Relaxed structures: I41/amd WB(001) on Pm-3m SrZrO3(100)

9 cells of WB(001) on 5 of SrZrO3(100), with [100] along [012]; the film is strained by −1.2% and −1.2% in the plane and +1.2% along its normal. The learned potential PET-MAD placed the film on the substrate, for up to three pairs of terminations. DFT then relaxed up to 6 Å on each side of the interface, with the rest of the substrate held and the rest of the film rigid, and the same atoms of each slab alone.

The interface (54 B, 75 O, 25 Sr, 54 W and 25 Zr atoms), relaxed in r2SCAN+rVV10:
233
Lattice="4.1398 8.2797 0 -8.2797 4.1398 0 0 0 46.08" pbc="T T F"
O -2.088 2.053 6.941
O -6.228 6.193 6.941
O -2.088 6.193 6.941
O 2.052 6.193 6.941
O -2.088 10.333 6.941
Sr -8.268 4.151 7.252
Sr -4.128 4.151 7.252
Sr 0.012 4.151 7.252
Sr -4.128 8.29 7.252
Sr 0.012 8.29 7.252
Zr -2.071 2.069 8.966
O -0.002 2.063 9.023
O -6.213 4.137 9.022
O -2.073 4.137 9.022
O 2.067 4.137 9.022
Zr -6.21 6.209 8.966
O -4.142 6.203 9.023
Zr -2.071 6.209 8.966
O -0.003 6.203 9.023
Zr 2.069 6.209 8.966
O -2.073 8.277 9.022
O 2.067 8.277 9.022
O -4.142 10.342 9.023
Zr -2.071 10.349 8.966
O -0.002 10.342 9.023
O -2.07 2.069 11.098
O -6.21 6.209 11.098
O -2.07 6.209 11.098
O 2.069 6.209 11.098
O -2.07 10.348 11.098
Sr -4.14 4.137 11.158
Sr 0 4.137 11.158
Sr -4.14 8.277 11.158
Sr 0 8.277 11.158
Sr -4.14 12.417 11.158
O -4.14 2.07 13.153
Zr -2.07 2.07 13.153
O 0 2.07 13.153
O -6.21 4.14 13.153
O -2.07 4.14 13.153
O 2.07 4.14 13.153
Zr -6.21 6.21 13.153
O -4.14 6.21 13.153
Zr -2.07 6.21 13.153
O 0 6.21 13.153
Zr 2.07 6.21 13.153
O -2.07 8.28 13.153
O 2.07 8.28 13.153
O -4.14 10.35 13.153
Zr -2.07 10.35 13.153
Sr 0 0 15.223
O -2.07 2.07 15.223
Sr -4.14 4.14 15.223
Sr 0 4.14 15.223
O -6.21 6.21 15.223
O -2.07 6.21 15.223
O 2.07 6.21 15.223
Sr -4.14 8.28 15.223
Sr 0 8.28 15.223
O -2.07 10.35 15.223
O -4.14 2.07 17.293
Zr -2.07 2.07 17.293
O 0 2.07 17.293
O -6.21 4.14 17.293
O -2.07 4.14 17.293
O 2.07 4.14 17.293
Zr -6.21 6.21 17.293
O -4.14 6.21 17.293
Zr -2.07 6.21 17.293
O 0 6.21 17.293
Zr 2.07 6.21 17.293
O -2.07 8.28 17.293
O 2.07 8.28 17.293
O -4.14 10.35 17.293
Zr -2.07 10.35 17.293
Sr 0 0 19.363
O -2.07 2.07 19.363
Sr -4.14 4.14 19.363
Sr 0 4.14 19.363
O -6.21 6.21 19.363
O -2.07 6.21 19.363
O 2.07 6.21 19.363
Sr -4.14 8.28 19.363
Sr 0 8.28 19.363
O -2.07 10.35 19.363
O -1.718 4.176 21.237
O -4.103 5.858 21.238
O -0.036 6.561 21.239
O -2.42 8.243 21.237
Zr -2.036 2.131 21.43
O 2.071 4.139 21.414
Zr -6.147 6.177 21.43
Zr -2.07 6.209 21.391
Zr 2.009 6.242 21.43
Zr -2.103 10.287 21.43
O 0 10.348 21.419
O 0.065 2.004 21.572
O -6.275 4.075 21.57
O 2.137 8.344 21.569
O -4.204 10.415 21.572
Sr 0.001 -0.001 23.376
O -2.131 2.656 23.454
Sr -4.214 4.123 23.461
Sr 0.019 4.062 23.466
O 1.487 6.138 23.455
O -5.625 6.28 23.455
Sr 0.074 8.295 23.461
Sr -4.157 8.356 23.467
O -2.007 9.763 23.455
O -2.069 6.209 23.582
O 0.096 2.003 24.916
O -6.268 4.041 24.902
O 2.128 8.377 24.902
O -4.234 10.415 24.917
O -4.139 2.069 25.181
O -6.207 8.279 25.202
Zr -2.033 2.049 25.373
Zr -6.232 6.167 25.375
Zr 2.092 6.251 25.375
Zr -2.107 10.369 25.374
Zr -2.069 6.208 25.634
O -1.518 4.17 25.885
O -4.106 5.656 25.889
O -0.031 6.755 25.89
O -2.619 8.243 25.884
B -0.683 2.034 27.856
B -3.477 3.405 27.888
B -6.241 4.819 27.857
B 0.735 4.79 27.888
B -4.872 7.618 27.888
B 2.104 7.589 27.859
B -0.659 9.005 27.887
B -3.454 10.375 27.858
W -1.38 4.099 27.986
W -4.174 5.524 27.986
B -2.069 6.205 27.988
W 0.037 6.885 27.987
W -2.757 8.311 27.987
W -4.139 12.414 28.344
W -5.519 2.77 28.369
W 1.374 2.76 28.372
W -5.511 9.648 28.371
W 1.383 9.639 28.369
W -0.703 2.107 30.142
W -6.173 4.847 30.141
W -2.068 6.204 30.136
W 2.036 7.561 30.141
W -3.434 10.301 30.142
W -3.421 3.49 30.152
W 0.654 4.843 30.156
W -4.791 7.565 30.156
W -0.715 8.919 30.151
B -1.383 4.154 30.839
B -4.12 5.52 30.837
B -6.888 6.917 30.797
B -0.017 6.888 30.837
B -2.754 8.255 30.839
B -5.528 9.631 30.797
B 1.357 9.665 30.798
B -1.353 11.023 30.798
B -4.138 12.414 30.778
B -2.071 2.76 31.891
B -4.821 4.136 31.888
B -7.588 5.521 31.863
B -0.699 5.519 31.898
B -3.438 6.889 31.898
B -6.208 8.274 31.869
B 0.684 8.273 31.888
B -2.066 9.648 31.891
B -4.828 11.027 31.863
W 0.01 3.44 32.604
W -2.758 4.826 32.614
W -5.528 6.206 32.6
W 1.391 6.202 32.6
W -1.378 7.582 32.614
W -4.146 8.968 32.604
W 2.763 8.96 32.581
W 0.002 10.344 32.594
W -2.76 11.728 32.581
W -2.068 2.754 34.384
W -4.828 4.134 34.384
W -7.588 5.514 34.384
W -0.688 5.514 34.384
W -3.448 6.894 34.384
W -6.208 8.274 34.384
W 0.692 8.274 34.384
W -2.068 9.654 34.384
W -4.828 11.034 34.384
B 0.002 3.444 35.092
B -2.758 4.824 35.092
B -5.518 6.204 35.092
B 1.381 6.204 35.092
B -1.378 7.584 35.092
B -4.138 8.964 35.092
B 2.761 8.964 35.092
B 0.002 10.344 35.092
B -2.758 11.724 35.092
B -1.38 4.134 36.178
B -4.14 5.514 36.178
B -6.9 6.894 36.178
B 0 6.894 36.178
B -2.76 8.274 36.178
B -5.52 9.654 36.178
B 1.38 9.654 36.178
B -1.38 11.034 36.178
B -4.14 12.414 36.178
W -0.688 2.064 36.824
W -3.448 3.444 36.824
W -6.208 4.824 36.824
W 0.692 4.824 36.824
W -2.068 6.204 36.824
W -4.828 7.583 36.824
W 2.071 7.584 36.824
W -0.688 8.963 36.824
W -3.448 10.343 36.824
W -1.379 4.132 38.66
W -4.139 5.512 38.66
W -6.899 6.892 38.66
W 0.001 6.892 38.66
W -2.759 8.272 38.66
W -5.519 9.652 38.66
W 1.38 9.652 38.66
W -1.379 11.032 38.66
W -4.139 12.412 38.66
B -0.69 2.062 39.153
B -3.449 3.442 39.153
B -6.209 4.821 39.153
B 0.691 4.822 39.153
B -2.069 6.202 39.153
B -4.829 7.581 39.153
B 2.07 7.581 39.153
B -0.69 8.961 39.153
B -3.449 10.341 39.153

The strained slab of I41/amd WB(001) alone (54 B and 54 W atoms), relaxed in r2SCAN+rVV10:
108
Lattice="4.1398 8.2797 0 -8.2797 4.1398 0 0 0 25.6" pbc="T T F"
B -0.688 2.063 7.138
B -3.448 3.443 7.138
B -6.207 4.823 7.138
B 0.692 4.823 7.138
B -2.068 6.203 7.138
B -4.827 7.583 7.138
B 2.072 7.583 7.138
B -0.688 8.963 7.138
B -3.448 10.343 7.138
W -1.378 4.133 7.618
W -4.138 5.513 7.618
W -6.897 6.893 7.618
W 0.002 6.893 7.618
W -2.757 8.273 7.618
W -5.517 9.653 7.618
W 1.382 9.653 7.618
W -1.378 11.033 7.618
W -4.137 12.413 7.618
W -0.688 2.063 9.45
W -3.447 3.443 9.45
W -6.207 4.823 9.45
W 0.692 4.823 9.45
W -2.068 6.203 9.45
W -4.827 7.583 9.45
W 2.072 7.583 9.45
W -0.688 8.963 9.45
W -3.447 10.343 9.45
B -1.378 4.133 10.128
B -4.138 5.513 10.128
B -6.897 6.893 10.128
B 0.002 6.893 10.128
B -2.758 8.273 10.128
B -5.517 9.653 10.128
B 1.382 9.653 10.128
B -1.378 11.033 10.128
B -4.137 12.413 10.128
B -2.068 2.753 11.191
B -4.827 4.133 11.191
B -7.587 5.513 11.191
B -0.688 5.513 11.191
B -3.448 6.893 11.191
B -6.207 8.273 11.191
B 0.692 8.273 11.191
B -2.068 9.653 11.191
B -4.827 11.033 11.191
W 0.002 3.443 11.892
W -2.758 4.823 11.892
W -5.518 6.203 11.892
W 1.382 6.203 11.892
W -1.378 7.583 11.892
W -4.138 8.963 11.892
W 2.762 8.963 11.892
W 0.002 10.343 11.892
W -2.758 11.723 11.892
W -2.068 2.753 13.692
W -4.827 4.133 13.692
W -7.587 5.513 13.692
W -0.688 5.513 13.692
W -3.447 6.893 13.692
W -6.207 8.273 13.692
W 0.692 8.273 13.692
W -2.068 9.653 13.692
W -4.827 11.033 13.692
B 0.002 3.443 14.4
B -2.757 4.823 14.4
B -5.517 6.203 14.4
B 1.382 6.203 14.4
B -1.378 7.583 14.4
B -4.138 8.963 14.4
B 2.762 8.963 14.4
B 0.002 10.343 14.4
B -2.758 11.723 14.4
B -1.379 4.133 15.486
B -4.139 5.513 15.486
B -6.899 6.893 15.486
B 0.001 6.893 15.486
B -2.759 8.273 15.486
B -5.519 9.653 15.486
B 1.381 9.653 15.486
B -1.379 11.033 15.486
B -4.139 12.413 15.486
W -0.688 2.063 16.132
W -3.447 3.443 16.132
W -6.207 4.823 16.132
W 0.692 4.823 16.132
W -2.068 6.203 16.132
W -4.827 7.582 16.132
W 2.072 7.583 16.132
W -0.688 8.963 16.132
W -3.447 10.342 16.132
W -1.379 4.131 17.969
W -4.138 5.511 17.969
W -6.898 6.891 17.969
W 0.001 6.891 17.969
W -2.759 8.271 17.969
W -5.518 9.651 17.969
W 1.381 9.651 17.969
W -1.379 11.031 17.969
W -4.138 12.411 17.969
B -0.689 2.061 18.461
B -3.449 3.441 18.461
B -6.208 4.821 18.461
B 0.691 4.821 18.461
B -2.069 6.2 18.461
B -4.829 7.58 18.461
B 2.071 7.58 18.461
B -0.689 8.96 18.461
B -3.448 10.34 18.461

The interface (54 B, 75 O, 25 Sr, 54 W and 25 Zr atoms), relaxed in r2SCAN+rVV10:
233
Lattice="4.1398 8.2797 0 -8.2797 4.1398 0 0 0 46.08" pbc="T T F"
Zr -2.072 2.065 7.077
O 0.002 2.064 7.091
O -6.204 4.136 7.09
O -2.064 4.136 7.09
Zr -6.212 6.205 7.077
O -4.138 6.204 7.091
Zr -2.072 6.205 7.077
O 0.002 6.204 7.091
Zr 2.068 6.205 7.077
O -6.204 8.276 7.09
O -2.064 8.276 7.09
O 2.075 8.276 7.09
O -4.138 10.344 7.091
Zr -2.072 10.345 7.077
O 0.002 10.344 7.091
Sr -4.148 4.134 8.911
Sr -0.008 4.134 8.911
Sr -4.148 8.274 8.911
Sr -0.008 8.274 8.911
Sr 4.132 8.274 8.911
O -2.065 2.068 9.031
O -6.205 6.208 9.031
O -2.065 6.208 9.031
O 2.075 6.208 9.031
O -2.065 10.348 9.031
O -4.136 2.07 11.117
Zr -2.069 2.069 11.122
O 0.004 2.07 11.117
O -6.196 4.139 11.119
O -2.056 4.139 11.119
Zr -6.209 6.209 11.122
O -4.136 6.21 11.117
Zr -2.069 6.209 11.122
O 0.004 6.21 11.117
Zr 2.071 6.209 11.122
O -6.196 8.279 11.119
O -2.056 8.279 11.119
O 2.084 8.279 11.119
O -4.136 10.35 11.117
Zr -2.069 10.349 11.122
Sr 0 0 13.168
O -2.07 2.07 13.168
Sr -4.14 4.14 13.168
Sr 0 4.14 13.168
O -6.21 6.21 13.168
O -2.07 6.21 13.168
O 2.07 6.21 13.168
Sr -4.14 8.28 13.168
Sr 0 8.28 13.168
O -2.07 10.35 13.168
O -4.14 2.07 15.238
Zr -2.07 2.07 15.238
O 0 2.07 15.238
O -6.21 4.14 15.238
O -2.07 4.14 15.238
O 2.07 4.14 15.238
Zr -6.21 6.21 15.238
O -4.14 6.21 15.238
Zr -2.07 6.21 15.238
O 0 6.21 15.238
Zr 2.07 6.21 15.238
O -2.07 8.28 15.238
O 2.07 8.28 15.238
O -4.14 10.35 15.238
Zr -2.07 10.35 15.238
Sr 0 0 17.308
O -2.07 2.07 17.308
Sr -4.14 4.14 17.308
Sr 0 4.14 17.308
O -6.21 6.21 17.308
O -2.07 6.21 17.308
O 2.07 6.21 17.308
Sr -4.14 8.28 17.308
Sr 0 8.28 17.308
O -2.07 10.35 17.308
O -4.14 2.07 19.378
Zr -2.07 2.07 19.378
O 0 2.07 19.378
O -6.21 4.14 19.378
O -2.07 4.14 19.378
O 2.07 4.14 19.378
Zr -6.21 6.21 19.378
O -4.14 6.21 19.378
Zr -2.07 6.21 19.378
O 0 6.21 19.378
Zr 2.07 6.21 19.378
O -2.07 8.28 19.378
O 2.07 8.28 19.378
O -4.14 10.35 19.378
Zr -2.07 10.35 19.378
Sr -0.003 0.009 21.393
O -1.942 1.99 21.445
Sr 0.004 4.018 21.374
Sr -4.282 4.125 21.392
O -6.307 6.095 21.436
O 2.121 6.34 21.444
Sr 0.115 8.279 21.377
Sr -4.143 8.416 21.394
O -2.176 10.42 21.437
O -2.018 6.216 21.454
O 2.063 4.142 23.12
O 0.003 10.346 23.124
O -6.217 4.189 23.513
Zr -6.253 6.247 23.545
O -4.151 6.17 23.514
Zr -2.065 6.207 23.459
O -2.105 8.295 23.548
O -4.086 10.361 23.505
Zr -2.026 10.389 23.547
Zr -2.105 2.023 23.559
O -0.05 2.034 23.555
O -2.019 4.123 23.555
Zr 2.113 6.172 23.555
O 0.017 6.252 23.597
O 2.094 8.228 23.56
Sr -4.034 4.065 25.215
Sr 0.088 4.227 25.213
Sr -4.217 8.166 25.206
Sr -0.102 8.359 25.221
Sr -4.116 12.378 25.238
O -6.46 6.691 25.545
O -2.565 1.818 25.569
O 2.382 5.753 25.564
O -2.115 6.224 25.594
O -1.623 10.649 25.557
B -2.07 6.239 27.001
B -0.659 2.138 27.669
B -6.184 4.834 27.673
B 2.034 7.655 27.667
B -3.483 10.354 27.681
B -3.455 3.516 27.803
B 0.651 4.869 27.788
B -4.793 7.619 27.788
B -0.69 8.978 27.805
W -2.73 1.477 27.856
W 2.697 5.585 27.858
W -6.838 6.9 27.896
W -1.418 11.016 27.876
W -0.005 0.038 28.225
W -1.388 4.182 28.201
W -4.139 5.551 28.207
W -0.01 6.935 28.197
W -2.755 8.311 28.201
W -2.071 6.246 29.943
W -0.694 2.11 29.956
W -3.468 3.449 30.007
W -6.205 4.866 29.959
W 0.715 4.857 29.997
W -4.852 7.64 29.998
W 2.063 7.626 29.957
W -0.672 9.043 30.008
W -3.452 10.381 29.961
B -0.002 0.036 30.625
B -1.38 4.172 30.634
B -4.143 5.552 30.637
B 0.001 6.942 30.633
B -2.759 8.322 30.636
B -2.748 1.409 30.661
B -5.534 2.803 30.659
B 1.373 2.787 30.653
B 2.764 5.567 30.659
B 0.688 1.416 31.699
B -2.072 2.79 31.718
B -4.836 4.171 31.721
B 2.069 4.177 31.745
B -0.686 5.555 31.708
B -3.455 6.939 31.71
B 3.448 6.938 31.701
B 0.696 8.321 31.721
B -2.069 9.703 31.719
W -1.372 0.723 32.428
W -6.909 3.491 32.428
W -0.011 3.483 32.435
W -2.756 4.874 32.42
W -5.516 6.24 32.433
W 1.373 6.253 32.435
W -1.384 7.619 32.421
W -4.13 9.01 32.437
W -4.141 2.107 32.459
W 0.689 1.417 34.22
W -2.071 2.797 34.22
W -4.831 4.177 34.22
W 2.069 4.177 34.22
W -0.691 5.557 34.22
W -3.451 6.937 34.22
W 3.449 6.937 34.22
W 0.689 8.317 34.22
W -2.071 9.697 34.22
B -1.381 0.727 34.928
B -4.141 2.107 34.928
B -6.901 3.487 34.928
B -0.001 3.487 34.928
B -2.761 4.867 34.928
B -5.521 6.247 34.928
B 1.379 6.247 34.928
B -1.381 7.627 34.928
B -4.141 9.007 34.928
B -0.002 0.037 36.013
B -2.762 1.417 36.013
B -5.522 2.797 36.013
B 1.378 2.797 36.013
B -1.382 4.177 36.013
B -4.142 5.557 36.013
B 2.758 5.557 36.013
B -0.002 6.937 36.013
B -2.762 8.317 36.013
W -0.691 2.107 36.66
W -3.451 3.486 36.66
W -6.21 4.867 36.66
W 0.689 4.867 36.66
W -2.071 6.246 36.66
W -4.831 7.626 36.66
W 2.069 7.626 36.66
W -0.691 9.006 36.66
W -3.451 10.386 36.66
W -0.002 0.035 38.496
W -2.762 1.415 38.496
W -5.522 2.795 38.496
W 1.378 2.795 38.496
W -1.382 4.175 38.496
W -4.142 5.555 38.496
W 2.758 5.555 38.496
W -0.002 6.935 38.496
W -2.762 8.315 38.496
B -0.692 2.105 38.988
B -3.452 3.484 38.988
B -6.212 4.864 38.988
B 0.688 4.864 38.988
B -2.072 6.244 38.988
B -4.832 7.624 38.988
B 2.068 7.624 38.988
B -0.692 9.004 38.988
B -3.452 10.384 38.988
